Relaxed structures from a DFT study of a Si dangling bond (backed by two Si and one O) near the interface of HfO2/SiO2 on Si(001)

They can include metastable forms and reference structures, such as a clean host or a free molecule. Learned potentials proposed many of the starting structures, and made any amorphous part.

A reaction's end (H6Hf33O130Si122), relaxed in r2SCAN:
291
Lattice="10.8885 0 0 0 10.8885 0 1.0762 -0.3654 37.9438" pbc="T T T"
O 2.84 2.713 0.126
O 8.303 8.096 0.181
Si 9.446 9.252 0.247
Si 4.019 3.839 0.272
Si 1.576 1.718 0.401
Si 1.988 7.03 0.358
Si 4.087 9.37 0.4
Si 7.496 1.781 0.55
Si 7.184 6.955 0.479
Si 9.166 3.561 0.587
Si 0.226 8.129 1.525
Si 2.809 0.033 1.595
Si 5.659 2.762 1.636
Si 8.467 0.002 1.697
Si 3.012 5.446 1.704
Si 5.616 8.178 1.726
Si 0.085 2.747 1.838
Si 8.291 5.366 1.779
Si 4.255 1.358 2.958
Si 9.768 6.775 2.979
Si 1.513 9.511 2.982
Si 7.018 9.555 3.029
Si 1.545 4.139 3.054
Si 6.911 4.084 3.143
Si 4.326 6.786 3.112
Si 9.767 1.276 3.178
Si 5.611 0.006 4.366
Si 2.911 2.718 4.359
Si 8.331 2.685 4.425
Si 0.196 5.469 4.423
Si 8.386 8.146 4.351
Si 2.894 8.169 4.371
Si 5.627 5.446 4.518
Si 0.239 10.816 4.478
Si 4.268 9.522 5.748
Si 6.962 1.341 5.767
Si 1.59 1.351 5.772
Si 4.232 4.06 5.787
Si 9.716 4.069 5.759
Si 1.549 6.823 5.766
Si 7.041 6.815 5.788
Si 9.716 9.475 5.78
Si 2.934 -0.003 7.145
Si 8.341 -0.029 7.1
Si 5.616 2.707 7.124
Si 11.084 2.705 7.117
Si 2.889 5.448 7.12
Si 8.374 5.426 7.148
Si 11.074 8.134 7.149
Si 5.643 8.168 7.122
Si 9.699 1.334 8.46
Si 4.295 1.358 8.514
Si 1.541 4.091 8.481
Si 6.98 4.058 8.483
Si 4.274 6.787 8.476
Si 9.724 6.781 8.526
Si 1.553 9.502 8.481
Si 7.007 9.522 8.495
Si 11.037 -0.052 9.812
Si 8.328 2.678 9.835
Si 2.932 2.76 9.829
Si 5.625 5.421 9.845
Si 2.933 8.158 9.844
Si 5.672 0 9.861
Si 11.077 5.417 9.877
Si 8.345 8.147 9.869
Si 1.54 1.346 11.06
Si 9.66 4.052 11.184
Si 1.566 6.8 11.207
Si 6.96 6.788 11.214
Si 4.33 9.514 11.194
Si 7.011 1.333 11.278
Si 4.295 4.086 11.263
Si 9.691 9.503 11.253
Si 2.941 0.061 12.405
Si 11.034 2.615 12.417
Si 5.655 2.706 12.643
Si 8.304 5.421 12.561
Si 2.947 5.502 12.601
Si 11.091 8.145 12.575
Si 5.655 8.158 12.629
Si 8.316 -0.074 12.682
Si 1.517 3.999 13.676
Si 1.653 9.586 13.763
Si 4.268 1.292 13.924
Si 9.764 1.284 13.925
Si 9.704 6.758 13.912
Si 6.979 4.089 14.029
Si 4.228 6.91 14.061
Si 6.994 9.449 14.146
Si 10.901 5.097 15.038
Si 2.62 2.51 15.057
Si 0.549 0.178 15.184
Si 8.682 2.91 15.181
Si 5.104 10.394 15.236
Si 5.828 5.749 15.313
Si 3.283 8.787 15.254
Si 8.232 7.812 15.461
H 11.154 8.112 15.545
O 1.558 1.393 15.601
O 9.809 4.015 15.66
O 7.05 6.733 15.772
H 0.644 7.548 15.842
H 0.819 5.666 16.138
O 3.036 3.338 16.394
O 8.144 2.148 16.524
H 5.385 -0.053 16.633
O 11.213 10.287 16.616
O 5.079 5.416 16.723
O 2.543 8.723 16.753
O 8.903 8.092 16.947
Si 1.294 9.389 17.584
Si 2.575 3.383 17.946
O 6.455 3.56 17.864
Si 7.835 2.723 18.007
O 10.045 5.929 17.978
O 1.051 3.973 18.078
Si 5.292 4.652 18.121
Si 9.785 7.517 18.197
O 11.219 8.272 18.259
O 9.2 3.491 18.48
O 2.671 1.896 18.553
O 3.806 4.211 18.634
Si 10.486 4.502 18.638
O 1.949 10.27 18.768
O 7.416 1.538 18.997
O 5.93 5.571 19.294
Si 2.066 0.793 19.551
O 8.992 7.745 19.625
O 0.571 1.332 19.914
O 6.661 10.09 19.989
O 10.699 4.749 20.211
Si 7.527 0.564 20.266
O 9.128 0.286 20.422
Si 6.368 5.199 20.81
O 2.942 0.629 20.892
Si 10.381 1.061 21.06
O 7.813 4.545 21.087
Si 9.184 8.005 21.22
Hf 5.984 8.82 21.316
O 5.265 4.168 21.443
O 6.363 6.676 21.506
O 10.35 8.972 21.582
O 7.084 1.215 21.668
O 3.239 5.776 21.664
Hf 9.703 4.483 21.829
O 10.01 2.437 21.913
O 4.131 8.251 21.883
O 9.31 6.596 22.077
O 1.532 7.713 22.149
O 7.843 8.583 22.05
O 2.83 3.165 22.185
Si 3.871 4.385 22.2
O 11.025 0.298 22.339
Si 2.997 7.203 22.369
O 5.379 10.295 22.582
Hf 3.136 1.056 22.809
O 11.276 4.833 23.146
Hf 0.674 9.25 23.122
Hf 7.566 6.651 23.328
O 2.566 9.973 23.29
Hf 6.564 0.863 23.55
O 4.893 1.981 23.595
O 1.569 1.829 23.743
O 6.453 5.026 23.819
O 3.822 4.624 23.856
O 8.843 4.879 23.949
Hf 10.415 1.555 23.963
O 8.39 1.998 24.018
O 3.328 7.227 24.045
O 5.864 7.632 24.036
Hf 4.42 9.208 24.125
Hf 1.828 3.845 24.177
Hf 10.411 6.047 24.734
O 11.443 7.843 24.658
O 10.614 10.613 24.733
O 8.71 7.464 24.787
O 6.201 10.159 24.899
Hf 7.487 3.623 25.013
Hf 5.025 5.942 24.985
O 3.699 0.355 25.057
O 10.979 3.092 25.261
O 1.361 5.496 25.469
O 6.564 1.683 25.559
Hf 4.528 2.215 25.733
O 2.7 3.024 25.901
O 5.572 4.028 25.929
Hf 2.138 7.331 26.007
O 3.698 8.787 26.029
O 6.681 6.284 26.325
O 3.742 6.038 26.506
O 8.584 9.778 26.524
O 9.769 6.004 26.608
Hf 6.799 -0.237 26.764
O 1.436 0.786 26.845
Hf 8.279 7.596 26.784
Hf 10.502 10.43 26.787
O 7.978 3.768 26.907
O 1.261 9.13 26.867
Hf 3 10.485 26.904
O 9.904 1.463 27.03
Hf 0.918 2.725 27.156
O 4.673 0.894 27.356
O 6.476 8.822 27.558
Hf 6.489 4.922 27.89
O 9.953 7.952 28.021
O 1.926 6.914 28.069
O 7.249 1.138 28.197
O 10.37 3.921 28.203
O 2.22 3.799 28.317
Hf 8.857 2.503 28.377
O 4.885 3.667 28.443
Hf 3.356 5.48 28.488
O 8.002 6.179 28.548
Hf 9.934 5.862 28.75
O 5.202 6.391 28.846
O 2.751 9.729 28.864
O 10.6 10.342 28.871
Hf 11.702 8.519 28.975
Hf 5.578 1.884 29.205
O 0.904 1.873 29.344
O 7.277 3.476 29.403
Hf 5.743 8.331 29.387
O 5.389 10.489 29.66
O 3.707 1.512 29.895
O 11.049 6.941 30.11
Hf 2.336 2.975 30.197
O 9.259 1.888 30.271
O 2.888 5.117 30.376
O 7.357 8.202 30.367
Hf 3.585 10.368 30.519
Hf 10.878 0.496 30.581
O 9.514 4.671 30.738
O 4.38 8.474 30.886
O 0.899 9.366 30.882
O 5.829 2.506 31.236
Hf 7.907 3.249 31.392
O 1.921 0.861 31.6
O 1.033 3.694 31.648
Si 7.687 8.405 31.935
Si 10.554 4.508 31.955
O 3.479 3.383 32.067
O 7.048 4.931 32.07
Hf 11.141 7.871 32.134
O 9.149 7.845 32.197
O 9.858 0.093 32.27
O 2.371 7.215 32.254
O 7.437 9.954 32.302
Si 4.807 2.6 32.509
Hf 2.491 5.188 32.454
O 7.785 1.708 32.623
O 11.212 5.818 32.62
O 3.185 9.838 32.695
O 6.477 7.592 32.755
Si 8.384 0.247 32.913
O 4.235 1.116 32.878
O 4.699 5.945 32.938
Si 2.721 0.476 32.988
Hf 4.031 7.954 32.955
O 9.736 3.593 33.058
Si 6.349 5.939 33.087
O 5.417 3.313 33.843
O 11.17 8.718 33.926
O 1.897 0.775 34.308
O 2.413 5.194 34.414
O 8.237 0.062 34.536
O 7.158 5.832 34.501
Si 9.956 3.435 34.719
O 3.388 7.614 34.812
O 11.481 2.88 35.06
O 8.761 2.506 35.248
O 9.23 7.461 35.234
O 3.46 2.534 35.321
O 9.611 4.909 35.274
Si 1.928 1.953 35.434
Si 5.087 2.791 35.369
Si 2.415 6.447 35.434
Si 10.727 8.132 35.354
Si 7.785 1.236 35.549
O 6.172 1.562 35.513
Si 8.457 6.054 35.464
O 11.795 6.974 35.722
O 5.415 3.796 36.612
O 10.78 9.214 36.596
O 1.836 1.26 36.897
O 2.842 5.874 36.896
O 8.133 0.77 37.047
O 7.836 5.983 36.964
H 5.813 9.576 37.133
H 10.729 3.619 37.202
O 4.082 7.868 37.867

A reaction's end (H6Hf33O130Si122), relaxed in HSE06:
291
Lattice="10.8885 0 0 0 10.8885 0 1.0762 -0.3654 37.9438" pbc="T T T"
O 2.864 2.72 0.158
O 8.329 8.108 0.213
Si 4.039 3.845 0.289
Si 9.47 9.262 0.263
Si 1.603 1.724 0.422
Si 2.013 7.051 0.371
Si 4.112 9.387 0.423
Si 7.208 6.971 0.498
Si 7.515 1.794 0.576
Si 9.183 3.569 0.619
Si 0.251 8.144 1.54
Si 2.836 0.049 1.619
Si 8.492 0.012 1.711
Si 5.679 2.777 1.657
Si 3.035 5.46 1.712
Si 5.641 8.193 1.743
Si 8.313 5.382 1.799
Si 0.109 2.758 1.853
Si 4.278 1.376 2.977
Si 9.793 6.792 2.992
Si 1.536 9.528 2.995
Si 7.043 9.57 3.043
Si 1.568 4.156 3.063
Si 4.35 6.798 3.121
Si 9.79 1.287 3.188
Si 6.931 4.101 3.156
Si 5.638 0.024 4.376
Si 2.935 2.738 4.369
Si 8.356 2.701 4.428
Si 0.222 5.487 4.431
Si 2.921 8.186 4.375
Si 8.412 8.163 4.361
Si 5.65 5.465 4.529
Si 0.264 10.832 4.487
Si 1.613 1.371 5.778
Si 6.988 1.361 5.771
Si 4.256 4.08 5.794
Si 9.739 4.087 5.759
Si 1.577 6.844 5.77
Si 7.066 6.834 5.794
Si 4.293 9.54 5.75
Si 9.742 9.494 5.787
Si 2.959 0.016 7.144
Si 8.37 -0.005 7.1
Si 0.218 2.727 7.116
Si 5.644 2.729 7.125
Si 8.402 5.444 7.147
Si 2.916 5.472 7.122
Si 5.668 8.189 7.122
Si 0.216 8.157 7.15
Si 4.319 1.38 8.507
Si 9.723 1.36 8.461
Si 1.563 4.116 8.473
Si 7.007 4.081 8.482
Si 4.301 6.811 8.477
Si 9.757 6.8 8.517
Si 1.58 9.528 8.485
Si 7.035 9.543 8.486
Si 5.701 0.024 9.844
Si 11.066 -0.02 9.81
Si 8.354 2.705 9.836
Si 2.955 2.788 9.812
Si 5.657 5.448 9.841
Si 2.958 8.181 9.844
Si 8.38 8.168 9.849
Si 11.106 5.44 9.874
Si 1.565 1.387 11.054
Si 4.312 4.114 11.242
Si 9.689 4.081 11.182
Si 1.592 6.82 11.207
Si 7.006 6.811 11.199
Si 4.367 9.538 11.178
Si 9.715 9.528 11.234
Si 7.029 1.356 11.265
Si 2.979 0.095 12.372
Si 11.065 2.656 12.423
Si 5.664 2.733 12.615
Si 2.981 5.524 12.595
Si 8.342 5.453 12.563
Si 5.71 8.188 12.599
Si 11.109 8.172 12.562
Si 8.338 -0.056 12.655
Si 1.532 4.053 13.698
Si 1.69 9.617 13.714
Si 4.281 1.325 13.902
Si 9.781 1.296 13.893
Si 9.735 6.803 13.925
Si 6.987 4.11 13.994
Si 4.292 6.948 14.019
Si 7.024 9.479 14.128
H 1.546 7.071 14.657
Si 2.619 2.521 15.045
Si 0.566 0.178 15.133
Si 8.655 2.895 15.14
Si 10.873 5.11 15.069
Si 3.331 8.823 15.19
Si 5.135 10.435 15.206
Si 5.858 5.768 15.295
H 1.634 6.82 15.359
Si 8.249 7.84 15.449
O 1.559 1.395 15.57
O 9.764 4.011 15.599
O 7.073 6.756 15.751
H 0.679 5.594 16.267
O 3.03 3.328 16.393
O 8.121 2.145 16.49
O 11.22 10.245 16.535
H 5.428 -0.015 16.599
O 5.117 5.407 16.701
O 2.555 8.721 16.669
O 8.923 8.094 16.934
Si 1.312 9.374 17.509
Si 2.574 3.383 17.942
O 6.458 3.541 17.874
Si 7.841 2.707 17.981
O 10.021 5.919 18.011
O 1.056 3.979 18.085
Si 5.305 4.645 18.104
Si 9.807 7.515 18.177
O 11.261 8.227 18.161
O 9.208 3.473 18.442
O 2.66 1.902 18.556
O 3.816 4.213 18.608
Si 10.482 4.488 18.639
O 1.948 10.268 18.697
O 7.448 1.513 18.97
O 5.936 5.56 19.283
Si 2.054 0.772 19.519
O 9.047 7.786 19.612
O 11.443 1.284 19.893
O 6.656 10.087 19.976
O 10.686 4.709 20.212
Si 7.524 0.556 20.253
O 9.119 0.269 20.444
Si 6.365 5.194 20.802
O 2.922 0.608 20.864
Si 10.381 1.042 21.058
O 7.803 4.54 21.093
Si 9.194 8.001 21.215
Hf 5.984 8.81 21.298
O 5.257 4.175 21.438
O 6.358 6.67 21.495
O 7.067 1.217 21.644
O 10.345 8.96 21.629
O 3.232 5.78 21.674
Hf 9.694 4.471 21.832
O 10.018 2.421 21.905
O 4.139 8.247 21.88
O 7.842 8.564 22.026
O 9.303 6.583 22.053
O 2.835 3.17 22.18
Si 3.87 4.39 22.201
O 1.545 7.725 22.158
O 11.037 0.294 22.338
Si 3.005 7.21 22.376
O 5.406 10.272 22.581
Hf 3.124 1.056 22.778
Hf 0.69 9.255 23.138
O 11.263 4.82 23.152
Hf 7.567 6.649 23.318
O 2.587 9.979 23.285
Hf 6.567 0.863 23.531
O 4.879 1.953 23.577
O 1.573 1.837 23.727
O 6.458 5.027 23.828
O 3.827 4.622 23.854
O 8.841 4.883 23.945
Hf 10.425 1.56 23.954
O 8.394 2.002 24.01
O 3.339 7.232 24.048
O 5.871 7.625 24.041
Hf 4.434 9.212 24.13
Hf 1.83 3.848 24.181
Hf 10.413 6.049 24.731
O 11.45 7.845 24.667
O 10.63 10.629 24.738
O 8.715 7.453 24.779
O 6.21 10.17 24.898
Hf 7.487 3.626 25.019
Hf 5.032 5.937 24.993
O 3.703 0.348 25.073
O 10.993 3.081 25.263
O 6.562 1.694 25.532
O 1.364 5.501 25.458
Hf 4.525 2.205 25.711
O 2.702 3.023 25.896
O 5.573 4.025 25.934
Hf 2.147 7.332 26.014
O 3.7 8.79 26.029
O 6.687 6.285 26.332
O 3.744 6.042 26.511
O 8.601 9.781 26.522
O 9.774 6.011 26.606
Hf 6.818 -0.23 26.758
Hf 8.292 7.594 26.781
Hf 10.519 10.442 26.793
O 1.449 0.787 26.862
O 7.975 3.769 26.914
O 1.273 9.136 26.876
Hf 3.012 10.485 26.916
O 9.921 1.47 27.048
Hf 0.928 2.725 27.164
O 4.682 0.914 27.352
O 6.498 8.838 27.566
Hf 6.501 4.933 27.901
O 9.967 7.946 28.02
O 1.933 6.914 28.069
O 7.252 1.154 28.185
O 10.377 3.928 28.205
O 2.232 3.799 28.323
Hf 8.863 2.512 28.383
O 4.9 3.694 28.472
Hf 3.37 5.482 28.495
O 8.016 6.188 28.548
Hf 9.948 5.873 28.747
O 5.209 6.412 28.849
O 2.765 9.729 28.877
O 10.614 10.34 28.872
Hf 0.824 8.523 28.978
Hf 5.587 1.894 29.206
O 0.915 1.881 29.363
O 7.29 3.479 29.413
Hf 5.763 8.349 29.395
O 5.396 10.499 29.652
O 3.722 1.521 29.904
O 11.057 6.949 30.112
Hf 2.35 2.984 30.206
O 9.26 1.882 30.27
O 2.889 5.117 30.379
O 7.372 8.229 30.381
Hf 3.601 10.38 30.528
Hf 10.886 0.497 30.585
O 9.538 4.655 30.766
O 4.411 8.498 30.901
O 0.899 9.369 30.884
O 5.85 2.501 31.248
Hf 7.922 3.251 31.402
O 1.937 0.857 31.609
O 1.062 3.697 31.669
Si 7.712 8.419 31.946
Si 10.582 4.504 31.978
O 3.509 3.399 32.065
O 7.071 4.93 32.097
Hf 11.16 7.873 32.141
O 9.172 7.858 32.198
O 9.877 0.107 32.279
O 2.4 7.223 32.261
O 7.465 9.963 32.33
Si 4.825 2.604 32.516
Hf 2.517 5.198 32.462
O 7.817 1.718 32.637
O 11.243 5.822 32.617
O 3.206 9.849 32.702
O 6.511 7.599 32.765
Si 8.411 0.259 32.932
O 4.242 1.126 32.881
Si 2.734 0.481 32.997
O 4.734 5.964 32.955
Hf 4.058 7.965 32.964
O 9.782 3.599 33.094
Si 6.382 5.951 33.105
O 5.426 3.307 33.856
O 11.184 8.715 33.936
O 1.917 0.786 34.318
O 2.442 5.221 34.422
O 7.19 5.849 34.518
O 8.267 0.076 34.554
Si 9.991 3.441 34.752
O 3.419 7.635 34.82
O 11.513 2.885 35.102
O 3.487 2.525 35.344
O 8.799 2.508 35.271
O 9.63 4.909 35.306
O 9.263 7.46 35.256
Si 5.111 2.787 35.384
Si 2.449 6.471 35.442
Si 10.755 8.138 35.37
O 6.205 1.57 35.524
Si 1.956 1.949 35.458
Si 8.484 6.061 35.487
Si 7.817 1.246 35.569
O 11.832 6.994 35.736
O 5.435 3.788 36.63
O 10.802 9.217 36.613
O 1.872 1.252 36.917
O 2.876 5.905 36.905
O 7.86 6.002 36.984
O 8.152 0.792 37.071
H 10.735 3.623 37.231
H 5.837 9.591 37.157
O 4.103 7.893 37.898

A reaction's end (H6Hf33O130Si122), relaxed in HSE06:
291
Lattice="10.8885 0 0 0 10.8885 0 1.0762 -0.3654 37.9438" pbc="T T T"
O 2.86 2.714 0.16
O 8.323 8.104 0.216
Si 4.036 3.838 0.292
Si 9.467 9.256 0.266
Si 1.599 1.718 0.423
Si 2.008 7.044 0.372
Si 4.106 9.382 0.427
Si 7.204 6.965 0.5
Si 7.511 1.788 0.577
Si 9.178 3.563 0.622
Si 0.246 8.136 1.543
Si 2.829 0.042 1.622
Si 8.486 0.006 1.713
Si 5.675 2.769 1.66
Si 3.029 5.452 1.714
Si 5.635 8.185 1.746
Si 8.307 5.376 1.801
Si 0.104 2.75 1.855
Si 4.272 1.368 2.979
Si 9.787 6.784 2.994
Si 1.53 9.52 2.998
Si 7.036 9.562 3.045
Si 1.563 4.148 3.065
Si 4.343 6.791 3.124
Si 9.784 1.281 3.191
Si 6.926 4.094 3.159
Si 5.631 0.015 4.379
Si 2.928 2.73 4.371
Si 8.35 2.695 4.432
Si 0.215 5.478 4.434
Si 2.913 8.177 4.38
Si 8.406 8.155 4.363
Si 5.643 5.456 4.532
Si 0.257 10.824 4.49
Si 1.607 1.362 5.78
Si 6.981 1.352 5.774
Si 4.249 4.07 5.796
Si 9.734 4.08 5.765
Si 1.568 6.834 5.774
Si 7.059 6.826 5.796
Si 4.285 9.531 5.755
Si 9.734 9.486 5.789
Si 2.952 0.007 7.149
Si 8.36 -0.015 7.102
Si 0.213 2.717 7.121
Si 5.635 2.718 7.128
Si 2.908 5.461 7.125
Si 5.662 8.18 7.126
Si 8.393 5.438 7.152
Si 0.205 8.147 7.153
Si 9.715 1.349 8.461
Si 4.312 1.369 8.513
Si 1.559 4.104 8.48
Si 6.999 4.07 8.485
Si 4.293 6.798 8.478
Si 9.743 6.796 8.526
Si 1.569 9.518 8.486
Si 7.026 9.536 8.492
Si 11.054 -0.032 9.812
Si 8.346 2.693 9.837
Si 2.951 2.774 9.823
Si 5.646 5.434 9.843
Si 2.951 8.169 9.84
Si 5.692 0.014 9.855
Si 11.095 5.43 9.872
Si 8.366 8.166 9.863
Si 1.556 1.369 11.057
Si 9.681 4.07 11.181
Si 1.585 6.81 11.199
Si 6.984 6.804 11.202
Si 4.351 9.525 11.182
Si 9.704 9.528 11.249
Si 7.026 1.346 11.274
Si 4.315 4.095 11.255
Si 2.962 0.074 12.381
Si 11.056 2.642 12.421
Si 5.674 2.718 12.638
Si 8.332 5.447 12.552
Si 2.965 5.506 12.585
Si 5.679 8.171 12.611
Si 11.109 8.165 12.555
Si 8.328 -0.052 12.683
Si 1.533 4.028 13.689
Si 1.663 9.598 13.727
Si 4.276 1.298 13.906
Si 9.778 1.315 13.92
Si 9.733 6.798 13.897
Si 7.004 4.112 14.009
Si 4.251 6.912 14.025
Si 7.005 9.459 14.136
Si 2.627 2.507 15.046
Si 10.937 5.171 15.041
Si 0.559 0.178 15.146
Si 8.719 2.967 15.174
Si 3.278 8.767 15.195
Si 5.093 10.383 15.204
Si 5.845 5.761 15.293
Si 8.251 7.817 15.433
O 1.566 1.385 15.579
O 9.838 4.082 15.642
O 7.062 6.749 15.737
H 0.829 5.798 16.128
O 3.054 3.317 16.388
O 8.169 2.22 16.519
O 11.216 10.247 16.55
H 5.352 -0.071 16.605
O 5.103 5.427 16.705
O 2.506 8.661 16.671
O 8.94 8.042 16.917
H 7.899 -0.075 16.995
H 8.131 10.162 17.264
Si 1.302 9.368 17.521
Si 2.6 3.38 17.938
O 6.496 3.608 17.877
Si 7.865 2.761 18.013
O 10.074 5.915 17.994
O 1.084 3.981 18.075
Si 5.312 4.678 18.11
Si 9.814 7.499 18.179
O 11.242 8.254 18.206
O 9.241 3.491 18.493
O 2.682 1.901 18.557
O 3.834 4.21 18.611
Si 10.526 4.499 18.649
O 1.974 10.268 18.685
O 7.429 1.58 19
O 5.923 5.601 19.292
Si 2.072 0.769 19.515
O 9.031 7.757 19.606
O 0.572 1.282 19.888
O 6.657 10.117 19.974
O 10.733 4.74 20.221
Si 7.528 0.585 20.254
O 9.124 0.291 20.415
Si 6.373 5.217 20.802
O 2.936 0.606 20.864
Si 10.386 1.052 21.045
O 7.817 4.565 21.074
Si 9.2 8.003 21.205
Hf 5.995 8.831 21.294
O 5.275 4.189 21.439
O 6.368 6.688 21.503
O 10.361 8.962 21.595
O 7.087 1.224 21.659
O 3.247 5.789 21.671
Hf 9.708 4.485 21.821
O 10.027 2.434 21.89
O 4.152 8.259 21.883
O 7.854 8.58 22.018
O 9.314 6.595 22.06
O 1.558 7.732 22.149
O 2.852 3.175 22.175
Si 3.884 4.399 22.198
O 11.024 0.297 22.33
Si 3.017 7.218 22.372
O 5.411 10.286 22.582
Hf 3.138 1.062 22.776
O 11.271 4.825 23.148
Hf 0.694 9.259 23.122
Hf 7.574 6.66 23.319
O 2.588 9.987 23.282
Hf 6.578 0.87 23.539
O 4.891 1.963 23.58
O 1.579 1.842 23.712
O 6.467 5.037 23.827
Hf 10.431 1.567 23.945
O 3.836 4.631 23.851
O 8.849 4.891 23.94
O 8.404 2.013 24.011
O 3.347 7.24 24.044
O 5.879 7.634 24.046
Hf 4.44 9.218 24.127
Hf 1.839 3.853 24.174
Hf 10.42 6.057 24.726
O 11.457 7.853 24.656
O 10.636 10.638 24.733
O 8.722 7.462 24.78
O 6.217 10.175 24.9
Hf 7.496 3.635 25.018
Hf 5.04 5.944 24.992
O 3.71 0.354 25.068
O 11.003 3.084 25.258
O 6.573 1.7 25.536
O 1.371 5.508 25.452
Hf 4.534 2.212 25.712
O 2.71 3.028 25.889
O 5.581 4.032 25.932
Hf 2.151 7.338 26.008
O 3.705 8.796 26.026
O 6.694 6.289 26.332
O 3.749 6.049 26.508
O 8.607 9.787 26.522
O 9.782 6.017 26.603
Hf 6.824 -0.226 26.761
Hf 8.298 7.6 26.781
Hf 10.526 10.45 26.787
O 1.456 0.793 26.858
O 7.982 3.774 26.914
O 1.277 9.141 26.872
Hf 3.018 10.49 26.913
O 9.929 1.477 27.048
Hf 0.933 2.73 27.159
O 4.689 0.916 27.35
O 6.506 8.841 27.567
Hf 6.507 4.937 27.9
O 9.972 7.95 28.02
O 1.936 6.918 28.064
O 7.259 1.158 28.188
O 10.384 3.933 28.203
O 2.239 3.801 28.319
Hf 8.87 2.517 28.384
O 4.906 3.696 28.469
Hf 3.373 5.487 28.491
O 8.023 6.191 28.547
Hf 9.955 5.877 28.745
O 5.212 6.415 28.847
O 2.771 9.733 28.874
O 10.62 10.345 28.868
Hf 0.829 8.528 28.975
Hf 5.592 1.898 29.206
O 0.92 1.885 29.362
O 7.295 3.483 29.414
Hf 5.766 8.351 29.395
O 5.401 10.501 29.651
O 3.727 1.524 29.902
O 11.063 6.953 30.11
Hf 2.354 2.988 30.203
O 9.265 1.885 30.269
O 2.891 5.122 30.375
O 7.374 8.229 30.382
Hf 3.605 10.383 30.526
Hf 10.89 0.5 30.582
O 9.542 4.657 30.765
O 4.414 8.501 30.901
O 0.904 9.372 30.882
O 5.854 2.503 31.249
Hf 7.927 3.254 31.403
O 1.941 0.859 31.607
O 1.067 3.7 31.668
Si 7.716 8.421 31.946
Si 10.586 4.506 31.977
O 3.514 3.403 32.061
O 7.074 4.932 32.097
Hf 11.163 7.876 32.141
O 9.175 7.859 32.197
O 9.882 0.107 32.277
O 2.404 7.227 32.26
O 7.469 9.964 32.328
Si 4.828 2.607 32.516
Hf 2.521 5.201 32.46
O 7.822 1.72 32.636
O 11.247 5.825 32.615
O 3.209 9.852 32.702
O 6.514 7.601 32.766
Si 8.416 0.26 32.93
O 4.244 1.13 32.88
Si 2.737 0.484 32.996
O 4.737 5.967 32.953
Hf 4.06 7.968 32.965
O 9.787 3.601 33.094
Si 6.384 5.952 33.105
O 5.427 3.309 33.858
O 11.184 8.716 33.937
O 1.918 0.787 34.316
O 2.445 5.221 34.419
O 7.19 5.849 34.518
O 8.271 0.076 34.552
Si 9.993 3.441 34.752
O 3.422 7.634 34.82
O 11.515 2.885 35.103
O 3.488 2.523 35.346
O 8.801 2.507 35.27
O 9.631 4.909 35.307
O 9.264 7.459 35.257
Si 5.112 2.785 35.384
Si 2.451 6.469 35.441
Si 10.755 8.137 35.37
O 6.207 1.569 35.521
Si 1.957 1.948 35.458
Si 8.484 6.06 35.488
Si 7.819 1.246 35.567
O 11.834 6.992 35.734
O 5.435 3.783 36.633
O 10.801 9.212 36.616
O 1.871 1.248 36.916
O 2.874 5.9 36.904
O 7.858 5.998 36.984
O 8.152 0.79 37.069
H 10.73 3.616 37.233
H 5.83 9.589 37.161
O 4.098 7.887 37.9
